Relaxed structures: P6/mmm La10Si8O3(10-10) on P4mm BaTiO3(210)

2 cells of La10Si8O3(10-10) on 3 of BaTiO3(210), with [0001] along [1-21]; the film is strained by +4.8% and +0.7% in the plane and −2.0% along its normal. The learned potential PET-MAD placed the film on the substrate, for up to three pairs of terminations. DFT then relaxed up to 6 Å on each side of the interface, with the rest of the substrate held and the rest of the film rigid, and the same atoms of each slab alone.

The interface (33 Ba, 40 La, 111 O, 32 Si and 33 Ti atoms), relaxed in r2SCAN+rVV10:
249
Lattice="4.0379 8.891 0 -8.0758 8.891 0 0 0 50.4" pbc="T T F"
O -6.112 10.038 6.511
O -2.075 10.038 6.511
O 1.963 10.038 6.511
Ba -4.065 5.435 6.644
Ba -0.027 5.435 6.644
Ba -4.065 14.326 6.644
O -0.069 2.899 7.3
O -4.107 11.79 7.3
O -0.069 11.79 7.3
O -6.101 7.042 7.365
O -2.063 7.042 7.365
O 1.975 7.042 7.365
Ti -1.983 2.573 7.488
Ti -6.021 11.464 7.488
Ti -1.983 11.464 7.488
Ba -8.064 8.911 7.943
Ba -4.026 8.911 7.943
Ba 0.012 8.911 7.943
O -2.083 4.552 8.098
O 1.955 4.552 8.098
O -2.083 13.443 8.098
O -4.114 6.265 9.107
Ti -1.991 6.312 9.075
O -0.076 6.265 9.107
Ti 2.047 6.312 9.075
O -4.114 15.156 9.107
Ti -1.991 15.203 9.075
O -6.102 10.701 9.15
O -2.064 10.701 9.15
O 1.974 10.701 9.15
Ba 0.009 3.605 10.045
O -6.122 8.04 9.993
O -2.084 8.04 9.993
O 1.954 8.04 9.993
Ba -4.029 12.496 10.045
Ba 0.009 12.496 10.045
O -0.099 0.886 10.873
O -2.067 5.321 10.912
O 1.971 5.321 10.912
Ti -5.961 9.75 10.911
O -4.137 9.777 10.873
Ti -1.923 9.75 10.911
O -0.099 9.777 10.873
Ti 2.115 9.75 10.911
O -2.067 14.212 10.912
O -2.064 2.667 11.782
Ba -4.025 7.113 11.782
Ba 0.013 7.113 11.782
O -6.101 11.558 11.782
O -2.064 11.558 11.782
Ba -4.025 16.004 11.782
Ti -1.951 4.446 12.671
O -0.085 4.445 12.671
O -6.101 8.891 12.671
O -2.063 8.891 12.671
O 1.974 8.891 12.671
Ti -5.989 13.336 12.671
O -4.123 13.336 12.671
Ti -1.951 13.336 12.671
O -0.085 13.336 12.671
Ba 0.013 1.778 13.56
O -2.063 6.224 13.56
O 1.974 6.224 13.56
Ba -4.025 10.669 13.56
Ba 0.013 10.669 13.56
O -2.064 15.115 13.56
O -2.063 3.556 14.449
Ti -5.989 8.002 14.449
O -4.123 8.002 14.449
Ti -1.951 8.002 14.449
O -0.085 8.002 14.449
Ti 2.087 8.002 14.449
O -6.101 12.447 14.449
O -2.064 12.447 14.449
O -4.123 16.893 14.449
Ba -4.025 5.335 15.338
Ba 0.013 5.335 15.338
O -6.101 9.78 15.338
O -2.063 9.78 15.338
O 1.974 9.78 15.338
Ba -4.025 14.226 15.338
Ti -1.951 2.667 16.227
O -0.085 2.667 16.227
O -6.101 7.113 16.227
O -2.063 7.113 16.227
O 1.974 7.113 16.227
Ti -5.989 11.558 16.227
O -4.123 11.558 16.227
Ti -1.951 11.558 16.227
O -0.085 11.558 16.227
O -2.063 4.446 17.116
O 1.974 4.445 17.116
Ba -8.063 8.891 17.116
Ba -4.025 8.891 17.116
Ba 0.013 8.891 17.116
O -2.064 13.336 17.116
O -4.123 6.224 18.006
Ti -1.951 6.224 18.006
O -0.085 6.224 18.006
Ti 2.087 6.224 18.006
O -6.101 10.669 18.006
O -2.063 10.669 18.006
O 1.974 10.669 18.006
O -4.123 15.115 18.006
Ti -1.951 15.115 18.006
Ba 0.013 3.556 18.895
O -6.101 8.002 18.895
O -2.063 8.002 18.895
O 1.974 8.002 18.895
Ba -4.025 12.447 18.895
Ba 0.013 12.447 18.895
O -0.085 0.889 19.784
O -2.064 5.335 19.784
O 1.974 5.335 19.784
Ti -5.989 9.78 19.784
O -4.123 9.78 19.784
Ti -1.951 9.78 19.784
O -0.085 9.78 19.784
Ti 2.087 9.78 19.784
O -2.064 14.225 19.784
Ba -4.01 7.117 20.644
Ba -4.035 16.026 20.64
O -2.061 2.684 20.739
Ba 0.014 7.146 20.691
O -6.097 11.587 20.7
O -2.068 11.575 20.708
Ti -1.964 4.498 21.531
Ti -1.968 13.347 21.49
Ti -6.01 13.389 21.522
O -0.088 4.463 21.635
O -2.064 8.905 21.565
O 1.964 8.915 21.583
O -6.097 8.951 21.582
O -0.099 13.334 21.617
O -4.119 13.366 21.562
Ba 0.016 1.761 22.329
Ba -4.054 10.635 22.348
O -2.073 15.129 22.424
O -2.084 6.199 22.474
O 1.98 6.235 22.503
Ba -0.001 10.632 22.487
O -4.133 7.953 23.241
Ti -5.93 7.946 23.294
O -4.1 16.956 23.26
Ti -1.961 7.961 23.378
O -0.141 7.982 23.36
Ti 2.166 8.05 23.39
O -6.027 12.492 23.411
O -2.152 12.479 23.432
O -2.147 3.609 23.529
Ba -4.021 14.344 24.108
O -2.256 9.735 24.234
Ba -4.097 5.315 24.302
O 1.948 9.776 24.252
Ba 0.048 5.476 24.378
O -5.973 9.69 24.517
O 0.023 2.659 24.798
Ti -1.748 2.533 24.944
Ti -6.055 11.448 24.941
Ti -2.238 11.373 24.919
O -6.102 7.059 25.007
O -2.161 7.016 25.092
O 2.232 7.087 25.139
O -0.405 11.599 25.347
O -4.149 11.889 25.338
La -6.23 8.396 26.678
Si 2.631 7.249 26.8
La -2.249 7.227 27.238
Si 0.943 2.982 27.35
Si -1.385 3.852 27.339
La -4.123 12.851 27.504
La -0.335 11.428 27.576
Si 0.79 8.242 27.753
Si -3.2 10.045 28.423
Si -1.329 14.469 28.387
La 0.762 5.469 29.173
La 2.845 10.132 29.168
La -3.965 15.695 29.688
La -5.804 11.006 29.924
La -2.818 4.559 30
O -4.802 13.361 30.001
La -0.754 8.917 30.073
O -7.108 8.993 30.141
O -1.943 6.775 30.179
O 0.219 11.203 30.204
La -4.344 7.774 30.723
La -2.359 12.344 30.813
Si -0.284 3.401 31.496
Si 1.767 7.748 31.602
Si -4.324 5.165 32.604
Si -2.305 9.611 32.604
Si -4.484 10.551 32.602
Si -2.465 14.997 32.602
La -1.236 6.484 32.673
La -7.569 9.227 32.671
La 0.783 10.93 32.673
La -5.55 13.673 32.671
La -0.36 3.41 34.629
Si -3.196 4.687 34.632
O 0.639 5.637 34.636
La -4.403 7.855 34.632
La 1.659 7.855 34.629
Si -1.177 9.132 34.632
O 2.658 10.082 34.636
Si -5.611 11.018 34.633
La -2.384 12.301 34.632
Si -3.592 15.464 34.633
La -1.233 6.479 36.594
La -7.575 9.23 36.593
La 0.786 10.924 36.594
La -5.556 13.676 36.593
Si -4.324 5.163 36.662
Si -2.305 9.608 36.662
Si -4.484 10.548 36.66
Si -2.465 14.993 36.66
Si -0.36 3.409 37.752
Si 1.659 7.855 37.752
La -4.402 7.855 38.542
La -2.383 12.3 38.542
La -2.886 4.522 39.274
O -1.881 6.744 39.272
O -6.932 8.968 39.276
La -0.867 8.967 39.274
La -5.912 11.187 39.279
O 0.138 11.19 39.272
O -4.913 13.414 39.276
La -3.893 15.633 39.279
La 0.647 5.634 39.988
La 2.666 10.079 39.988
Si -3.393 10.072 40.8
Si -1.374 14.518 40.8
Si 0.719 2.924 41.911
Si -1.447 3.883 41.907
Si 2.738 7.37 41.911
Si 0.572 8.329 41.907
La -2.55 7.036 42.016
La -6.251 8.673 42.012
La -0.531 11.481 42.016
La -4.232 13.118 42.012
O -4.404 7.845 43.393
O -2.385 12.291 43.393
La 0.652 5.633 43.764
La 2.671 10.078 43.764
Si -2.488 4.33 43.929
Si -0.469 8.776 43.929
La -3.386 10.082 43.908
Si -6.316 11.37 43.932
La -1.367 14.528 43.908
Si -4.297 15.816 43.932

The strained slab of P6/mmm La10Si8O3(10-10) alone (40 La, 12 O and 32 Si atoms), relaxed in r2SCAN+rVV10:
84
Lattice="4.0379 8.891 0 -8.0758 8.891 0 0 0 30.24" pbc="T T F"
Si 0.693 2.948 6.868
Si -1.459 3.894 6.883
La -2.5 7.04 6.874
Si 2.711 7.394 6.87
Si 0.559 8.34 6.882
La -6.353 8.701 6.871
La -0.482 11.483 6.874
La -4.337 13.143 6.871
Si -3.417 10.092 7.659
Si -1.398 14.537 7.657
La 0.622 5.646 8.562
La 2.641 10.091 8.562
O -2.13 6.862 9.265
O -6.728 8.878 9.267
O -0.112 11.307 9.265
O -4.709 13.323 9.267
La -2.935 4.55 9.392
La -0.914 8.995 9.395
La -5.924 11.19 9.395
La -3.901 15.634 9.391
La -4.426 7.87 10.152
La -2.408 12.314 10.152
Si -0.389 3.424 10.976
Si 1.632 7.868 10.976
Si -4.345 5.177 12.057
La -1.258 6.496 12.125
La -7.59 9.239 12.123
Si -2.326 9.623 12.057
Si -4.506 10.563 12.054
La 0.761 10.941 12.125
La -5.571 13.684 12.123
Si -2.487 15.008 12.054
La -0.382 3.422 14.081
Si -3.218 4.698 14.084
O 0.618 5.648 14.088
La -4.424 7.867 14.085
La 1.637 7.867 14.081
Si -1.199 9.144 14.084
O 2.637 10.094 14.088
Si -5.633 11.03 14.086
La -2.405 12.312 14.085
Si -3.614 15.475 14.086
La -1.255 6.49 16.046
La -7.597 9.242 16.046
La 0.764 10.936 16.046
La -5.578 13.687 16.046
Si -4.346 5.174 16.114
Si -2.327 9.62 16.114
Si -4.506 10.559 16.113
Si -2.487 15.005 16.113
Si -0.382 3.421 17.205
Si 1.637 7.866 17.205
La -4.423 7.866 17.995
La -2.404 12.312 17.995
La -2.908 4.534 18.726
O -1.902 6.756 18.724
O -6.954 8.98 18.729
La -0.889 8.979 18.726
La -5.933 11.199 18.732
O 0.117 11.201 18.724
O -4.935 13.425 18.729
La -3.914 15.644 18.732
La 0.625 5.645 19.441
La 2.644 10.091 19.441
Si -3.414 10.084 20.252
Si -1.395 14.53 20.252
Si 0.698 2.936 21.363
Si -1.469 3.895 21.359
Si 2.717 7.381 21.363
Si 0.55 8.34 21.359
La -2.572 7.047 21.468
La -6.272 8.684 21.465
La -0.553 11.493 21.468
La -4.253 13.13 21.465
O -4.425 7.857 22.845
O -2.406 12.302 22.845
La 0.631 5.645 23.217
La 2.65 10.09 23.217
Si -2.509 4.342 23.381
Si -0.49 8.787 23.381
La -3.407 10.094 23.361
Si -6.337 11.382 23.385
La -1.388 14.539 23.361
Si -4.318 15.828 23.385

The interface (33 Ba, 40 La, 111 O, 32 Si and 33 Ti atoms), relaxed in r2SCAN+rVV10:
249
Lattice="4.0379 8.891 0 -8.0758 8.891 0 0 0 51.84" pbc="T T F"
O -6.112 10.038 6.733
O -2.075 10.038 6.733
O 1.963 10.038 6.733
Ba -4.065 5.435 6.866
Ba -0.027 5.435 6.866
Ba -4.065 14.326 6.866
O -0.069 2.899 7.521
O -4.107 11.79 7.521
O -0.069 11.79 7.521
O -6.101 7.042 7.587
O -2.063 7.042 7.587
O 1.975 7.042 7.587
Ti -1.983 2.573 7.71
Ti -6.021 11.464 7.71
Ti -1.983 11.464 7.71
Ba -8.064 8.911 8.165
Ba -4.026 8.911 8.165
Ba 0.012 8.911 8.165
O -2.083 4.552 8.32
O 1.955 4.552 8.32
O -2.083 13.443 8.32
O -4.114 6.265 9.328
Ti -1.991 6.312 9.297
O -0.076 6.265 9.328
Ti 2.047 6.312 9.297
O -4.114 15.156 9.328
Ti -1.991 15.203 9.297
O -6.102 10.701 9.372
O -2.064 10.701 9.372
O 1.974 10.701 9.372
O -6.122 8.04 10.215
O -2.084 8.04 10.215
O 1.954 8.04 10.215
Ba 0.009 3.605 10.267
Ba -4.029 12.496 10.267
Ba 0.009 12.496 10.267
O -0.099 0.886 11.095
O -2.067 5.321 11.134
O 1.971 5.321 11.134
Ti -5.961 9.75 11.133
O -4.137 9.777 11.095
Ti -1.923 9.75 11.133
O -0.099 9.777 11.095
Ti 2.115 9.75 11.133
O -2.067 14.212 11.134
O -2.064 2.667 12.004
Ba -4.025 7.113 12.004
Ba 0.013 7.113 12.004
O -6.101 11.558 12.004
O -2.064 11.558 12.004
Ba -4.025 16.004 12.004
Ti -1.951 4.446 12.893
O -0.085 4.445 12.893
O -6.101 8.891 12.893
O -2.063 8.891 12.893
O 1.974 8.891 12.893
Ti -5.989 13.336 12.893
O -4.123 13.336 12.893
Ti -1.951 13.336 12.893
O -0.085 13.336 12.893
Ba 0.013 1.778 13.782
O -2.063 6.224 13.782
O 1.974 6.224 13.782
Ba -4.025 10.669 13.782
Ba 0.013 10.669 13.782
O -2.064 15.115 13.782
O -2.063 3.556 14.671
Ti -5.989 8.002 14.671
O -4.123 8.002 14.671
Ti -1.951 8.002 14.671
O -0.085 8.002 14.671
Ti 2.087 8.002 14.671
O -6.101 12.447 14.671
O -2.064 12.447 14.671
O -4.123 16.893 14.671
Ba -4.025 5.335 15.56
Ba 0.013 5.335 15.56
O -6.101 9.78 15.56
O -2.063 9.78 15.56
O 1.974 9.78 15.56
Ba -4.025 14.226 15.56
Ti -1.951 2.667 16.449
O -0.085 2.667 16.449
O -6.101 7.113 16.449
O -2.063 7.113 16.449
O 1.974 7.113 16.449
Ti -5.989 11.558 16.449
O -4.123 11.558 16.449
Ti -1.951 11.558 16.449
O -0.085 11.558 16.449
O -2.063 4.446 17.338
O 1.974 4.445 17.338
Ba -8.063 8.891 17.338
Ba -4.025 8.891 17.338
Ba 0.013 8.891 17.338
O -2.064 13.336 17.338
O -4.123 6.224 18.227
Ti -1.951 6.224 18.227
O -0.085 6.224 18.227
Ti 2.087 6.224 18.227
O -6.101 10.669 18.227
O -2.063 10.669 18.227
O 1.974 10.669 18.227
O -4.123 15.115 18.227
Ti -1.951 15.115 18.227
Ba 0.013 3.556 19.117
O -6.101 8.002 19.117
O -2.063 8.002 19.117
O 1.974 8.002 19.117
Ba -4.025 12.447 19.117
Ba 0.013 12.447 19.117
O -0.085 0.889 20.006
O -2.064 5.335 20.006
O 1.974 5.335 20.006
Ti -5.989 9.78 20.006
O -4.123 9.78 20.006
Ti -1.951 9.78 20.006
O -0.085 9.78 20.006
Ti 2.087 9.78 20.006
O -2.064 14.225 20.006
Ba -4.011 7.161 20.882
Ba -0.051 7.151 20.882
O -2.034 11.592 20.909
Ba -4.033 16.046 20.883
O -2.043 2.665 20.968
O -6.099 11.565 20.988
Ti -2.038 4.517 21.723
Ti 1.967 4.503 21.672
Ti -1.991 13.347 21.668
O -4.04 4.446 21.804
O 1.989 8.891 21.822
O -2.066 8.994 21.783
O -4.074 13.321 21.801
O -0.02 4.433 21.855
O -6.096 8.931 21.862
Ba -0.082 1.748 22.594
Ba -4.05 10.636 22.64
Ba 0.015 10.614 22.578
O -2.048 6.2 22.669
O 1.971 6.2 22.655
O -2.003 15.124 22.676
O -4.087 8.018 23.546
Ti -5.978 7.936 23.584
Ti 1.868 7.89 23.552
O -0.039 7.979 23.555
O -1.952 12.451 23.589
O -4.051 16.946 23.631
Ti -2.064 8.019 23.775
O -2.046 3.537 23.875
O -6.048 12.522 24.021
Ba -3.942 14.228 24.198
Ba -3.976 5.435 24.389
Ba -0.168 5.447 24.522
O 1.907 9.677 24.599
O -6.068 9.69 24.746
O -2.18 9.86 24.692
O -2.101 7.033 25.193
Ti -1.759 11.552 25.152
O 2.164 6.937 25.257
Ti -6.485 11.337 25.309
O -6.168 6.982 25.373
Ti 1.843 11.29 25.366
O -0.192 2.424 25.484
O 0.013 11.811 25.617
La 3.869 8.631 25.95
O -3.055 12.363 26.132
La 2.368 5.288 27.004
O -5.891 11.715 27.021
La -3.88 10.495 27.538
O -4.151 15.775 27.468
La -1.991 14.908 27.551
Si 2.206 10.432 28.307
Si 0.023 5.837 28.484
Si -3.66 7.625 29.18
Si -1.63 12.045 29.239
La 1.045 2.753 29.342
Si -5.83 8.659 29.285
La -2.627 4.449 29.401
La -0.541 8.893 29.353
Si -3.828 13.025 29.405
La 3.216 7.409 29.649
Si -2.589 7.171 31.305
La -3.775 10.321 31.331
Si -0.574 11.571 31.326
La -1.721 14.794 31.341
La 0.274 5.862 31.383
O 1.263 8.124 31.425
Si -6.94 9.101 31.364
La 2.275 10.358 31.358
Si -4.977 13.486 31.394
O -0.787 3.668 31.512
La 1.153 2.811 33.311
La -2.6 4.505 33.31
La 3.172 7.257 33.311
La -0.581 8.95 33.31
Si -3.672 7.633 33.377
Si -5.85 8.573 33.379
Si -1.653 12.079 33.377
Si -3.831 13.018 33.379
Si 0.28 5.881 34.469
Si 2.299 10.326 34.469
La -3.754 10.326 35.26
La -1.735 14.772 35.26
O -3.243 4.767 35.994
La -2.244 6.994 35.996
La -7.288 9.213 35.991
O -1.224 9.212 35.994
O -6.275 11.437 35.989
La -0.225 11.439 35.996
La -5.27 13.659 35.991
O -4.256 15.882 35.989
La -0.726 3.655 36.723
La 1.293 8.1 36.723
Si -4.767 8.101 37.516
Si -2.748 12.547 37.516
Si -0.643 0.961 38.606
Si 1.376 5.407 38.606
Si -0.804 6.347 38.609
Si 1.215 10.793 38.609
La -3.891 5.028 38.677
La -1.872 9.474 38.677
La -5.634 11.176 38.675
La -3.615 15.622 38.675
La -4.798 8.116 40.528
La -2.779 12.562 40.528
La -0.719 3.653 40.649
Si -1.97 6.861 40.599
La 1.3 8.098 40.649
O -3.95 10.412 40.645
Si 0.049 11.306 40.599
O -1.931 14.858 40.645
Si -7.663 9.39 40.709
Si -5.644 13.836 40.709
La -3.952 5.07 42.522
La -1.933 9.516 42.522
La -5.498 11.104 42.575
La -3.479 15.55 42.575
Si -0.855 6.37 42.676
Si 1.164 10.815 42.676
Si -0.666 0.955 42.821
Si 1.353 5.4 42.821
Si -4.699 8.083 43.529
Si -2.68 12.528 43.529
La -1.002 3.761 44.367
La 1.017 8.206 44.367
O -3.027 4.681 44.976
O -1.008 9.126 44.976
La -2.531 7.108 45.151
La -0.512 11.554 45.151

The strained slab of P6/mmm La10Si8O3(10-10) alone (40 La, 12 O and 32 Si atoms), relaxed in r2SCAN+rVV10:
84
Lattice="4.0379 8.891 0 -8.0758 8.891 0 0 0 32" pbc="T T F"
La -6.458 7.587 6.796
La -4.439 12.032 6.797
O -5.907 10.042 7.081
O -3.887 14.489 7.081
La 0.089 2.07 7.609
La 2.109 6.514 7.609
Si -4.308 6.644 8.478
Si -2.289 11.088 8.478
Si -0.28 4.889 9.17
Si 1.739 9.334 9.17
Si -6.133 12.807 9.299
Si -4.115 17.252 9.299
La -1.407 8.045 9.415
La 0.611 12.49 9.416
La -5.041 9.649 9.485
La -3.021 14.094 9.487
La -0.193 2.182 11.334
Si -1.353 5.345 11.294
La 1.827 6.629 11.334
Si 0.666 9.791 11.294
La -4.214 6.619 11.449
Si -7.077 7.888 11.392
La -2.196 11.064 11.449
Si -5.058 12.332 11.392
O -3.157 8.816 11.466
O -1.14 13.263 11.463
La -1.355 8.004 13.318
La -5.108 9.698 13.318
La 0.664 12.449 13.318
La -3.089 14.143 13.318
Si -0.283 4.876 13.385
Si 1.736 9.321 13.385
Si -6.18 12.827 13.386
Si -4.161 17.273 13.386
Si -4.235 6.628 14.477
Si -2.216 11.074 14.477
La -0.2 2.183 15.267
La 1.819 6.628 15.267
O -2.731 3.297 16.001
La -1.71 5.515 16.003
La -6.761 7.741 15.998
O -0.712 7.742 16.001
O -5.755 9.963 15.996
La 0.309 9.961 16.003
La -4.742 12.187 15.998
O -3.736 14.409 15.996
La -3.229 8.854 16.73
La -1.21 13.3 16.73
Si 0.812 4.407 17.523
Si 2.831 8.853 17.523
Si -3.151 6.162 18.616
Si -5.33 7.102 18.613
Si -1.132 10.607 18.616
Si -3.311 11.548 18.613
La -2.082 3.035 18.684
La -0.063 7.481 18.684
La -6.396 10.224 18.683
La -4.377 14.669 18.683
La 0.843 4.393 20.535
La 2.862 8.838 20.535
Si -1.985 5.648 20.606
Si 0.034 10.094 20.606
O -0.005 2.097 20.652
O 2.014 6.542 20.652
Si -6.386 7.564 20.716
La -3.235 8.856 20.656
Si -4.368 12.009 20.716
La -1.216 13.302 20.656
La -2.021 2.993 22.529
La -0.002 7.439 22.529
La -6.532 10.296 22.583
La -4.513 14.741 22.583
Si -3.099 6.139 22.684
Si -1.08 10.584 22.684
Si -5.307 7.109 22.828
Si -3.288 11.554 22.828
Si 0.744 4.426 23.536
Si 2.763 8.871 23.536
La -2.952 8.748 24.374
La -0.933 13.194 24.374
O -2.946 3.383 24.983
O -0.927 7.828 24.983
La -1.423 5.401 25.158
La 0.596 9.846 25.158

The interface (33 Ba, 40 La, 111 O, 32 Si and 33 Ti atoms), relaxed in r2SCAN+rVV10:
249
Lattice="4.0379 8.891 0 -8.0758 8.891 0 0 0 51.84" pbc="T T F"
O -0.16 2.6 6.657
O -4.198 11.491 6.657
O -0.16 11.491 6.657
Ti -1.98 2.871 7.089
O -6.081 7.292 7.101
O -2.043 7.292 7.101
O 1.995 7.291 7.101
Ti -6.018 11.762 7.089
Ti -1.981 11.762 7.089
Ba -4.046 8.812 7.738
Ba -0.008 8.812 7.738
Ba -4.046 17.703 7.738
O -2.063 4.438 7.836
O 1.975 4.438 7.836
O -2.063 13.329 7.836
Ti -1.955 6.333 8.546
Ti 2.083 6.333 8.546
O -6.124 10.672 8.491
O -2.086 10.672 8.491
O 1.952 10.672 8.491
Ti -1.955 15.224 8.546
O -4.13 6.262 8.771
O -0.093 6.262 8.771
O -4.13 15.153 8.771
O -6.126 8.058 9.648
O -2.088 8.058 9.648
O 1.95 8.058 9.648
Ba 0.005 3.646 9.678
Ba -4.033 12.537 9.678
Ba 0.005 12.537 9.678
O -0.107 0.906 10.442
O -4.145 9.797 10.442
O -0.107 9.797 10.442
O -2.07 5.273 10.592
O 1.968 5.273 10.592
Ti -5.981 9.711 10.579
Ti -1.943 9.711 10.579
Ti 2.094 9.711 10.579
O -2.07 14.164 10.592
O -2.077 2.625 11.365
Ba -4.027 7.054 11.36
Ba 0.011 7.054 11.36
O -6.115 11.516 11.365
O -2.077 11.516 11.365
Ba -4.027 15.945 11.36
Ti -1.951 4.446 12.292
O -0.085 4.445 12.292
O -6.101 8.891 12.292
O -2.063 8.891 12.292
O 1.974 8.891 12.292
Ti -5.989 13.336 12.292
O -4.123 13.336 12.292
Ti -1.951 13.336 12.292
O -0.085 13.336 12.292
Ba 0.013 1.778 13.181
O -2.063 6.224 13.181
O 1.974 6.224 13.181
Ba -4.025 10.669 13.181
Ba 0.013 10.669 13.181
O -2.064 15.115 13.181
O -2.063 3.556 14.07
Ti -5.989 8.002 14.07
O -4.123 8.002 14.07
Ti -1.951 8.002 14.07
O -0.085 8.002 14.07
Ti 2.087 8.002 14.07
O -6.101 12.447 14.07
O -2.064 12.447 14.07
O -4.123 16.893 14.07
Ba -4.025 5.335 14.96
Ba 0.013 5.335 14.96
O -6.101 9.78 14.96
O -2.063 9.78 14.96
O 1.974 9.78 14.96
Ba -4.025 14.226 14.96
Ti -1.951 2.667 15.849
O -0.085 2.667 15.849
O -6.101 7.113 15.849
O -2.063 7.113 15.849
O 1.974 7.113 15.849
Ti -5.989 11.558 15.849
O -4.123 11.558 15.849
Ti -1.951 11.558 15.849
O -0.085 11.558 15.849
O -2.063 4.446 16.738
O 1.974 4.445 16.738
Ba -8.063 8.891 16.738
Ba -4.025 8.891 16.738
Ba 0.013 8.891 16.738
O -2.064 13.336 16.738
O -4.123 6.224 17.627
Ti -1.951 6.224 17.627
O -0.085 6.224 17.627
Ti 2.087 6.224 17.627
O -6.101 10.669 17.627
O -2.063 10.669 17.627
O 1.974 10.669 17.627
O -4.123 15.115 17.627
Ti -1.951 15.115 17.627
Ba 0.013 3.556 18.516
O -6.101 8.002 18.516
O -2.063 8.002 18.516
O 1.974 8.002 18.516
Ba -4.025 12.447 18.516
Ba 0.013 12.447 18.516
O -0.085 0.889 19.405
O -2.064 5.335 19.405
O 1.974 5.335 19.405
Ti -5.989 9.78 19.405
O -4.123 9.78 19.405
Ti -1.951 9.78 19.405
O -0.085 9.78 19.405
Ti 2.087 9.78 19.405
O -2.064 14.225 19.405
Ba -4.028 7.128 20.257
Ba -0.01 7.127 20.27
O -6.096 11.555 20.345
O -2.044 11.575 20.315
Ba -4.052 16.007 20.269
O -2.044 2.663 20.374
Ti -2.025 4.487 21.125
Ti 1.978 4.454 21.115
Ti -2.038 13.357 21.108
O -4.05 4.458 21.229
O -0.031 4.452 21.217
O -6.114 8.889 21.217
O -2.037 8.935 21.2
O -4.084 13.35 21.219
O 1.994 8.887 21.278
Ba -0.035 1.763 22.034
Ba -4.028 10.646 22.026
Ba -0.01 10.652 22.008
O -2.02 6.226 22.073
O -2.042 15.104 22.116
O 1.961 6.212 22.171
Ti -6.044 7.973 22.899
Ti -2.012 7.937 22.981
Ti 1.961 7.945 22.956
O -4.075 7.997 22.96
O 0 8.007 23.013
O -2.051 12.453 22.972
O -4.1 16.848 23.042
O -6.132 12.456 23.05
O -1.994 3.638 23.206
Ba -4.017 5.366 23.793
Ba -4.084 14.219 23.792
Ba -0.003 5.365 23.915
O -6.113 9.754 23.912
O -2.04 9.796 23.996
O 1.95 9.743 24.088
Ti -6.108 11.512 24.583
Ti -1.917 11.617 24.57
Ti -2.075 2.579 24.72
O -2.002 7.149 24.656
O -0.044 11.544 24.719
O -6.039 7.17 24.768
O -4.142 11.472 24.769
O -0.038 2.487 24.889
O 1.932 7.117 25.049
Ba -4.046 17.654 25.479
Ba -3.951 8.812 25.56
Ba -0.118 8.903 25.632
O -2.205 13.114 25.687
O 1.814 4.044 25.972
O -2.085 2.982 26.576
La -2.008 15.078 26.792
La -4.162 12.119 27.031
O -5.801 10.211 27.059
La 0.215 2.632 27.394
La 1.896 6.223 27.38
O -4.055 14.406 27.416
Si -1.953 10.693 28.394
Si -3.817 6.547 28.556
La 0.829 12.312 28.588
Si 1.697 9.158 29.168
Si -4.13 17.258 29.25
La -5.212 9.544 29.322
Si -0.27 4.9 29.367
Si -6.163 12.826 29.532
La -1.315 7.926 29.597
La -3.191 14.133 29.822
La -0.24 2.145 31.319
Si 0.683 9.793 31.332
Si -1.444 5.27 31.418
La 1.807 6.613 31.383
Si -7.133 7.913 31.377
La -2.19 11.022 31.362
La -4.261 6.547 31.451
Si -5.066 12.211 31.473
O -3.127 8.751 31.673
O -1.488 13.348 31.729
Si -0.302 4.829 33.438
La -1.374 7.957 33.371
Si 1.717 9.274 33.438
La -5.127 9.651 33.372
La 0.645 12.402 33.371
Si -6.199 12.78 33.44
La -3.108 14.096 33.372
Si -4.18 17.226 33.44
Si -4.254 6.581 34.53
Si -2.235 11.027 34.53
La -0.22 2.135 35.32
La 1.799 6.581 35.32
O -5.775 9.916 36.05
O -3.756 14.362 36.05
O -2.75 3.249 36.054
La -1.73 5.468 36.057
La -6.78 7.694 36.052
O -0.731 7.695 36.054
La 0.289 9.914 36.057
La -4.761 12.14 36.052
La -3.248 8.807 36.783
La -1.229 13.253 36.783
Si 0.793 4.36 37.576
Si 2.812 8.806 37.576
La -2.102 2.988 38.738
Si -3.17 6.115 38.67
Si -5.35 7.055 38.667
La -0.083 7.434 38.738
La -6.415 10.177 38.736
Si -1.151 10.56 38.67
Si -3.331 11.501 38.667
La -4.396 14.622 38.736
La 0.824 4.346 40.588
La 2.843 8.791 40.588
O -0.024 2.049 40.706
Si -2.004 5.601 40.66
O 1.995 6.495 40.706
La -3.254 8.809 40.71
Si 0.015 10.046 40.66
La -1.235 13.255 40.71
Si -6.406 7.517 40.77
Si -4.387 11.962 40.77
La -2.041 2.946 42.582
La -0.021 7.392 42.582
La -6.551 10.248 42.636
La -4.532 14.694 42.636
Si -3.119 6.092 42.737
Si -1.1 10.537 42.737
Si -5.327 7.062 42.882
Si -3.308 11.507 42.882
Si 0.725 4.379 43.59
Si 2.744 8.824 43.59
La -2.972 8.701 44.427
La -0.953 13.146 44.427
O -2.965 3.336 45.037
O -0.946 7.781 45.037
La -1.443 5.354 45.211
La 0.576 9.799 45.211
